Relaxed structures: amorphous In64Ge23Sn13 oxide

A learned potential made each cell by melting and quenching, and DFT then relaxed it at 0 K.

A cell of the glass, with its volume free (Ge9In24O64Sn5), relaxed in r2SCAN+rVV10:
102
Lattice="11.0396 0 0 0 11.0396 0 0 0 11.0396" pbc="T T T"
O 7.041 7.433 0
O 1.796 7.582 0.136
In 3.507 8.959 0.139
O 7.922 10.774 0.179
In 7.946 3.677 0.379
O 9.653 8.001 0.404
O 3.793 2.643 0.494
O 8.879 5.576 0.464
O 1.081 4.319 0.605
In 5.343 6.138 0.866
O 0.005 10.109 1.043
Ge 2.837 4.114 1.083
Ge 1.133 0.395 1.343
In 0.383 8.078 1.514
O 4.45 7.887 1.551
O 2.759 10.8 1.625
Sn 5.233 1.892 1.675
In 8.203 7.079 1.862
Ge 7.707 10.616 1.932
O 9.16 3.242 2.087
O 3.908 5.07 2.173
O 6.027 0.083 2.261
O 6.637 3.107 2.28
In 0.1 3.418 2.303
O 8.072 9.074 2.533
O 6.646 5.926 2.601
O 0.347 1.244 2.672
O 2.133 3.315 2.664
O 1.115 6.554 2.66
In 3.269 7.033 3.04
O 8.426 0.657 3.191
O 4.135 1.76 3.355
O 9.293 6.983 3.636
O 2.272 8.913 3.565
Sn 8.024 2.936 3.742
In 3.172 10.935 3.78
O 10.867 4.513 4.165
O 4.943 7.1 4.2
Sn 3.285 3.561 4.274
Ge 6.177 5.736 4.332
Ge 0.872 5.884 4.27
In 10.297 0.427 4.371
O 10.464 9.378 4.356
In 6.563 0.044 4.481
O 5.127 4.297 4.634
O 2.572 5.481 4.555
Ge 9.037 8.334 4.688
O 9.757 2.431 4.821
O 7.693 4.627 4.753
O 4.798 10.212 4.822
O 6.904 1.916 5.141
O 7.57 9.331 5.122
O 1.348 0.035 5.192
O 0.586 7.132 5.43
Sn 1.375 9.003 5.366
In 5.208 8.356 5.795
O 3.745 2.336 5.856
O 1.455 3.383 5.854
Ge 10.721 3.54 5.914
O 6.53 6.506 5.953
O 3.162 8.626 6.313
In 5.634 3.156 6.374
O 9.14 7.772 6.417
O 9.347 0.097 6.483
O 10.077 5.012 6.68
In 8.031 5.387 6.853
O 0.648 9.157 7.287
In 8.166 9.567 7.285
In 0.274 0.202 7.371
O 10.488 2.425 7.357
In 10.853 6.966 7.437
Sn 2.689 3.028 7.494
O 6.154 9.006 7.525
O 7.274 3.48 7.575
O 4.271 4.402 7.579
In 8.579 1.907 8.073
O 1.745 6.652 8.14
O 1.799 1.312 8.188
In 2.682 8.45 8.302
O 7.253 0.353 8.582
O 4.26 2.093 8.725
O 7.716 6.222 8.762
O 1.536 3.882 8.933
In 6.265 7.724 9.117
O 8.675 8.642 9.125
O 10.251 0.436 9.191
O 10.41 6.349 9.376
O 4.28 7.763 9.547
In 0.139 2.494 9.57
In 4.816 3.909 9.553
O 2.387 9.957 9.732
In 3.114 0.836 9.864
O 9.162 2.854 9.927
In 1.455 5.791 9.996
Ge 8.842 6.789 10.127
Ge 6.516 0.387 10.159
In 9.742 9.896 10.381
O 4.97 10.707 10.518
O 3.44 5.122 10.682
O 6.211 4.658 10.774
O 6.405 1.953 10.947
O 1.33 1.466 11.017

A cell of the glass, with its volume free (Ge8In24O62Sn5), relaxed in r2SCAN+rVV10:
99
Lattice="10.9377 0 0 0 10.9377 0 0 0 10.9377" pbc="T T T"
O 5.577 1.849 0.17
In 7.599 7.021 0.196
In 1.384 7.084 0.425
In 6.598 0.109 0.526
O 2.973 2.194 0.607
O 2.384 10.628 0.645
In 9.66 9.981 0.718
In 4.611 6.038 0.777
O 0.555 3.536 1.017
O 3.259 7.592 1.229
In 1.107 1.279 1.4
O 6.181 4.061 1.391
O 8.934 8.153 1.446
O 3.186 4.653 1.639
O 8.294 0.37 1.811
O 6.307 6.653 1.874
In 3.503 9.493 1.931
O 8.865 5.616 1.981
O 5.473 10.193 1.984
In 4.589 2.923 2.187
O 0.546 6.436 2.171
O 10.908 10.481 2.376
Ge 9.824 6.98 2.481
In 1.371 4.525 2.841
Ge 8.066 1.67 2.948
Sn 7.126 5.032 2.921
O 8.543 3.348 3.005
O 6.323 1.679 3.113
O 3.71 1.296 3.292
O 0.933 2.069 3.445
O 1.8 8.784 3.545
O 5.443 4.325 3.745
Ge 0.181 9.397 3.719
O 10.019 7.995 3.919
Sn 5.558 10.899 3.859
O 4.117 9.548 4.015
O 10.738 4.856 4.18
Ge 2.461 1.928 4.403
O 2.752 3.677 4.369
O 7.102 9.697 4.405
O 8.911 1.241 4.469
O 7.777 6.082 4.65
In 9.975 3.025 4.801
Sn 3.142 8.096 4.94
O 2.352 6.248 4.98
O 4.886 7.078 5.026
In 4.193 5.029 5.214
O 10.744 10.202 5.232
In 6.743 7.861 5.422
In 8.659 10.473 5.641
O 5.528 0.704 5.701
O 2.424 1.009 5.872
O 8.275 3.605 6.023
In 0.6 5.607 5.957
Ge 8.205 5.336 6.271
O 0.535 3.508 6.354
O 2.781 9.211 6.519
O 5.082 3.776 6.61
O 8.242 8.685 6.623
O 9.687 6.058 6.894
In 1.082 10.498 6.859
In 6.474 2.112 6.97
In 4.108 10.848 7.028
O 6.871 6.105 7.158
O 8.064 0.596 7.475
O 3.999 6.099 7.531
O 10.925 1.164 7.703
O 1.183 6.653 7.697
O 5.52 9.138 7.853
Ge 0.656 2.789 7.962
Sn 5.558 4.94 8.156
O 0.005 9.312 8.213
O 5.084 1.214 8.314
In 7.581 9.537 8.391
O 6.954 3.451 8.509
Ge 2.7 6.673 8.514
O 2.56 0.113 8.574
O 2.183 3.114 8.74
In 10.227 7.355 8.69
O 10.271 3.295 9.011
In 9.305 1.355 9.231
O 3.037 8.3 9.188
Ge 4.781 8.66 9.402
O 8.39 7.943 9.451
In 1.269 10.052 9.816
In 3.867 1.073 9.992
O 4.968 4.528 10.026
O 2.657 5.88 10.096
O 5.579 7.267 10.105
O 8.152 10.597 10.137
O 10.811 6.014 10.24
O 7.898 5.14 10.367
O 4.929 10.085 10.383
Sn 6.747 3.444 10.521
O 10.821 0.606 10.67
In 2.25 3.912 10.654
O 8.484 2.494 10.863
In 9.776 4.299 10.858
O 0.217 8.658 10.851

A cell of the glass, with its volume free (Ge9In24O64Sn5), relaxed in r2SCAN+rVV10:
102
Lattice="11.0387 0 0 0 11.0387 0 0 0 11.0387" pbc="T T T"
In 5.373 2.769 0.122
In 2.794 8.772 0.12
In 8.476 4.421 0.223
Sn 5.728 6.556 0.19
O 0.857 4.584 0.427
O 9.568 6.348 0.435
O 4.672 8.164 0.458
O 9.682 2.848 0.593
O 3.71 4.093 0.641
In 8.817 0.936 0.721
O 0.933 8.125 0.809
O 7.265 7.602 1.054
Ge 2.78 1.086 1.402
O 4.518 1.272 1.399
In 0.062 9.909 1.423
O 2.189 10.486 1.436
O 9.23 8.895 1.452
Ge 8.881 7.105 2.005
O 6.583 3.073 2.082
O 5.545 5.771 2.145
In 10.973 2.976 2.161
O 8.331 5.262 2.237
In 7.14 9.511 2.219
O 10.594 0.725 2.272
O 2.226 6.401 2.324
O 1.92 2.298 2.388
O 7.992 0.379 2.645
In 3.65 5.04 2.732
Ge 6.777 4.634 2.832
O 10.427 7.117 3.076
In 5.63 1.467 3.254
Ge 0.887 6.233 3.407
O 5.687 10.357 3.415
O 7.932 7.77 3.468
O 4.191 3.313 3.619
O 0.499 4.506 3.592
O 9.422 2.715 3.667
O 3.652 0.587 4.024
Sn 9.593 0.715 4.066
In 2.439 2.206 4.438
O 6.797 4.976 4.539
O 10.411 9.929 4.555
O 4.816 8.343 4.725
Ge 4.385 10.135 4.73
O 4.127 5.876 4.79
O 0.536 1.362 5.016
O 6.162 2.334 5.04
O 1.379 6.894 4.985
In 6.459 7.039 4.963
In 9.537 8.064 4.989
In 9.908 4.096 5.085
O 2.655 9.458 5.24
In 4.975 4.084 5.591
O 9.682 6.064 5.646
O 8.327 0.62 5.669
Sn 3.245 7.475 5.725
O 7.675 8.438 5.946
In 1.004 10.576 5.949
O 3.154 3.223 6.067
O 5.177 10.702 6.251
Sn 7.292 2.173 6.619
O 0.378 4.047 6.627
O 8.827 3.357 6.725
O 10.888 8.234 6.786
In 7.231 10.205 6.82
In 0.401 6.175 6.857
O 6.014 6.318 6.904
O 2.55 6.078 7.2
O 2.284 0.704 7.394
O 5.957 3.496 7.433
In 1.884 2.789 7.512
O 3.765 8.429 7.493
O 10.941 10.632 7.795
O 7.384 0.862 8.141
In 3.907 10.641 8.108
In 5.603 7.887 8.221
Ge 10.196 9.097 8.15
In 10.129 3.743 8.354
O 8.484 9.329 8.369
In 6.731 5.097 8.477
O 5.838 9.907 8.755
O 0.115 5.601 8.873
Ge 3.036 5.861 8.856
O 0.473 2.403 8.981
O 2.69 4.108 9.15
O 8.534 4.544 9.235
O 4.715 6.079 9.287
In 0.92 0.435 9.474
O 4.891 1.172 9.612
O 6.992 7.108 9.586
O 2.5 10.116 9.629
Ge 6.507 0.417 9.687
O 10.403 8.207 9.654
O 2.272 6.867 10.049
In 8.369 8.57 10.39
Sn 0.331 6.597 10.607
O 7.213 1.845 10.652
O 10.372 10.907 10.723
Ge 2.207 3.667 10.841
O 6.391 4.672 10.764
O 2.186 1.863 10.883
O 7.334 10.364 10.976

A cell of the glass, with its volume free (Ge8In24O62Sn5), relaxed in r2SCAN+rVV10:
99
Lattice="10.8473 0 0 0 10.8473 0 0 0 10.8473" pbc="T T T"
O 5.952 3.554 0.037
O 1.379 4.998 0.084
Sn 1.073 7.022 0.405
O 10.717 8.641 0.454
O 10.193 0.607 0.588
O 7.159 8.493 0.675
In 3.535 9.782 0.651
O 4.729 0.769 0.835
O 2.77 7.611 1.196
O 3.562 3.922 1.276
O 10.246 3.648 1.445
Ge 0.136 10.115 1.368
In 8.82 1.993 1.563
O 1.847 10.588 1.607
In 5.738 4.384 1.907
O 8.521 6.763 1.89
In 1.593 4.336 2.092
In 3.673 2.018 2.215
Ge 7.06 7.66 2.22
O 0.441 6.204 2.32
O 5.687 6.47 2.424
O 7.367 0.606 2.529
O 7.719 3.757 2.5
O 4.224 9.229 2.658
In 9.312 5.119 2.781
O 1.727 2.507 2.958
O 10.571 9.862 3.028
In 3.76 7.219 3.067
O 5.32 2.847 3.208
In 5.708 10.463 3.36
O 7.123 8.795 3.552
In 2.185 10.151 3.608
O 9.346 1.653 3.687
O 2.483 5.594 3.708
O 3.884 0.675 3.853
In 7.193 2.301 3.997
O 1.987 8.159 3.994
In 8.766 10.361 3.96
Ge 0.921 6.746 4.131
In 0.23 2.457 4.511
O 10.021 6.916 4.476
O 9.989 4.387 4.603
O 6.896 0.328 5.028
O 1.475 0.628 4.961
O 4.265 7.121 5.434
In 3.339 1.799 5.574
O 4.481 3.737 5.587
O 7.741 6.016 5.613
O 1.823 3.321 5.703
O 9.78 9.833 5.703
O 7.349 3.182 5.878
In 3.003 5.123 5.857
Ge 9.473 5.776 5.852
O 1.21 6.199 5.866
O 4.492 9.95 6.091
O 10.407 1.91 6.522
Ge 3.632 8.482 6.471
In 0.745 10.664 6.671
O 5.126 1.695 6.773
Ge 5.787 3.399 6.799
In 6.327 6.876 6.801
Sn 6.225 0.016 6.907
O 1.949 8.73 6.861
O 7.024 8.947 7.011
O 9.763 4.541 7.236
O 9.784 7.208 7.184
Sn 8.698 2.66 7.348
O 2.278 1.193 7.412
Sn 9.048 9.084 7.372
O 5.55 5.028 7.52
O 8.125 0.65 7.607
In 0.867 3.247 7.603
In 0.911 6.884 7.863
O 4.47 7.738 7.9
O 2.149 4.964 8.038
O 10.6 10.092 8.333
O 6.86 3.005 8.375
O 6.986 6.988 8.923
O 5.755 10.838 8.934
Ge 2.718 1.245 9.119
O 9.832 2.613 9.068
O 4.147 2.333 9.298
In 6.549 4.957 9.442
O 8.529 9.193 9.373
In 9.314 0.443 9.529
Ge 3.865 7.265 9.525
O 2.136 7.486 9.473
In 6.459 8.973 9.541
O 1.612 2.584 9.586
O 10.547 6.495 9.782
O 2.642 10.524 9.761
In 3.088 4.147 9.975
O 4.472 5.712 10.003
Sn 5.887 1.667 10.167
In 10.185 4.316 10.279
O 4.698 8.47 10.447
O 8.315 5.171 10.501
In 8.708 7.279 10.491
O 7.775 1.338 10.662

A cell of the glass, with its volume free (Ge9In24O62Sn4), relaxed in r2SCAN+rVV10:
99
Lattice="10.8611 0 0 0 10.8611 0 0 0 10.8611" pbc="T T T"
O 0.322 5.524 0.025
O 4.406 9.376 0.048
O 1.471 3.132 0.195
O 2.648 0.507 0.279
In 8.345 2.095 0.323
O 7.002 10.042 0.271
O 8.535 7.549 0.397
In 10.681 7.493 0.534
O 10.059 9.57 0.629
Ge 10.783 3.903 0.799
In 3.47 7.734 0.773
O 1.625 8.625 0.782
O 6.529 3.099 0.891
Sn 0.925 10.535 0.965
O 3.379 5.736 1.14
Ge 5.476 10.286 1.088
In 3.283 2.276 1.173
O 6.308 6.18 1.256
O 9.151 3.72 1.473
O 10.842 1.378 1.66
In 8.381 9.526 1.731
O 4.92 0.914 1.879
O 8.123 0.831 2.011
In 7.257 4.445 2.248
O 0.749 4.175 2.418
O 3.568 3.692 2.648
O 5.693 9.496 2.676
O 0.105 7.094 2.805
Ge 3.851 5.45 2.87
O 4.239 7.336 2.939
O 2.228 1.415 2.956
O 0.519 10.151 3.039
In 6.478 7.263 3.279
Ge 0.496 1.052 3.369
Ge 0.763 5.584 3.418
O 8.085 5.878 3.426
O 8.2 8.602 3.495
Ge 8.12 1.486 3.639
O 5.405 5.141 3.766
Sn 5.14 0.269 3.888
O 7.448 3.076 3.892
O 2.445 5.805 3.98
O 9.803 1.772 4.178
In 2.763 2.789 4.364
In 10.729 8.645 4.36
O 7.053 0.385 4.513
O 4.692 2.058 4.56
O 10.839 4.984 4.89
In 3.762 8.024 4.954
O 3.948 10.159 5.115
O 1.081 1.114 5.202
In 5.933 3.607 5.27
In 8.814 5.529 5.278
O 6.014 7.77 5.288
O 9.494 10.225 5.293
O 1.742 8.67 5.356
O 9.506 7.511 5.636
In 7.751 9.055 5.627
O 2.779 3.856 6.045
Sn 10.066 1.07 6.207
O 7.108 4.949 6.362
In 2.153 10.485 6.39
O 8.303 1.959 6.733
In 0.937 4.645 6.755
O 3.958 7.123 6.891
O 5.495 2.476 7.037
O 6.639 10.154 7.028
O 10.754 2.656 7.311
O 9.732 5.192 7.331
In 6.014 6.495 7.418
O 1.166 6.697 7.426
O 0.127 10.572 7.43
In 9.893 7.24 7.668
O 7.8 7.796 7.653
Sn 6.745 1.128 7.753
In 3.723 3.197 7.845
O 2.669 1.226 7.977
Ge 2.632 7.478 8.018
O 2.679 9.261 8.113
In 8.875 3.59 8.263
O 4.954 4.913 8.383
O 1.87 4.036 8.534
In 6.91 9.309 9.027
Ge 10.249 10.101 9.005
O 8.596 10.659 8.964
In 0.972 2.166 9.129
O 5.551 0.264 9.188
O 7.372 2.433 9.23
O 10.562 8.379 9.216
In 3.534 10.715 9.374
O 6.045 7.473 9.602
O 7.65 5.164 9.719
O 2.915 6.905 9.654
O 0.438 0.301 9.912
In 5.906 3.889 9.942
O 9.98 2.968 10.036
O 3.944 3.167 10.181
In 2.456 4.937 10.297
Ge 7.209 6.605 10.641

A cell of the glass, with its volume free (Ge9In24O64Sn5), relaxed in r2SCAN+rVV10:
102
Lattice="10.9898 0 0 0 10.9898 0 0 0 10.9898" pbc="T T T"
O 5.891 1.816 0.017
O 3.491 2.773 0.1
O 0.739 2.107 0.473
O 0.492 6.951 0.613
Ge 2.034 3.504 0.904
O 8.512 0.751 1.038
O 3.07 5.207 1.029
O 6.715 9.391 1.213
In 9.979 1.992 1.734
Sn 4.787 2.114 1.672
In 10.374 5.493 1.689
In 2.099 0.207 1.784
O 5.048 7.031 1.757
O 10.982 10.828 1.758
O 4.215 0.205 1.915
In 8.714 9.796 1.86
In 4.711 9.182 2.02
O 9.212 3.846 2.214
O 0.976 4.182 2.2
O 2.583 9.119 2.172
O 2.687 2.238 2.318
O 5.016 4.031 2.539
O 8.827 7.656 2.476
Sn 3.787 5.716 2.859
In 6.867 7.076 3.333
O 5.863 1.8 3.397
O 2.255 6.985 3.602
O 10.618 2.021 3.727
O 7.477 5.119 3.695
Ge 1.864 8.76 3.731
O 10.531 5.917 3.822
O 8.529 10.555 3.762
In 1.573 2.971 3.905
O 0.055 8.764 3.904
O 5.812 9.038 3.908
Ge 9.805 7.502 3.986
O 1.601 10.771 4.041
Sn 6.166 3.718 4.176
In 9.317 3.964 4.334
O 2.99 4.497 4.282
O 5.115 6.336 4.312
In 6.569 0.108 4.408
In 10.374 0.116 4.589
O 7.669 2.639 5.083
O 8.431 7.579 5.052
In 1.656 5.796 5.23
O 2.957 8.962 5.191
O 0.495 3.999 5.485
In 4.685 7.893 5.602
Sn 2.776 0.065 5.698
O 2.095 1.983 5.746
O 4.722 0.221 5.793
O 5.621 4.165 6.145
O 8.816 4.818 6.174
O 0.481 7.066 6.337
O 10.015 9.895 6.309
O 7.347 10.814 6.332
O 10.352 1.542 6.372
O 3.374 6.242 6.573
In 8.226 8.953 6.578
Ge 0.704 2.697 6.796
O 6.233 8.161 6.933
O 1.532 10.29 6.973
In 7.541 3.422 7.05
Ge 4.294 4.85 7.197
In 10.137 5.784 7.387
In 5.826 0.137 7.622
Sn 10.823 0.054 7.74
In 1.55 8.207 7.748
O 3.496 3.503 7.946
O 10.933 3.919 7.939
O 8.867 7.468 8.075
In 6.898 6.657 8.197
O 1.117 1.668 8.281
O 3.397 8.974 8.263
O 6.623 2.058 8.358
O 5.24 5.484 8.549
O 8.002 4.876 8.643
O 4.179 0.533 8.837
O 0.107 9.335 8.934
O 0.54 6.613 8.989
O 6.973 10.316 9.314
O 9.8 0.805 9.367
In 4.67 2.564 9.402
Ge 3.411 10.101 9.596
In 10.912 2.801 9.663
O 3.073 6.834 9.908
In 9.897 7.574 10.005
O 6.495 7.474 10.087
In 7.739 1.234 10.185
Ge 7.957 4.602 10.425
O 8.881 3.086 10.458
O 1.206 4.402 10.48
Ge 1.598 6.146 10.457
Ge 6.379 9.169 10.499
O 2.08 10.582 10.631
O 4.601 9.374 10.723
In 10.9 10.486 10.709
In 4.837 6.106 10.757
O 9.236 9.209 10.948
O 6.321 4.622 10.978
O 9.074 5.849 10.983
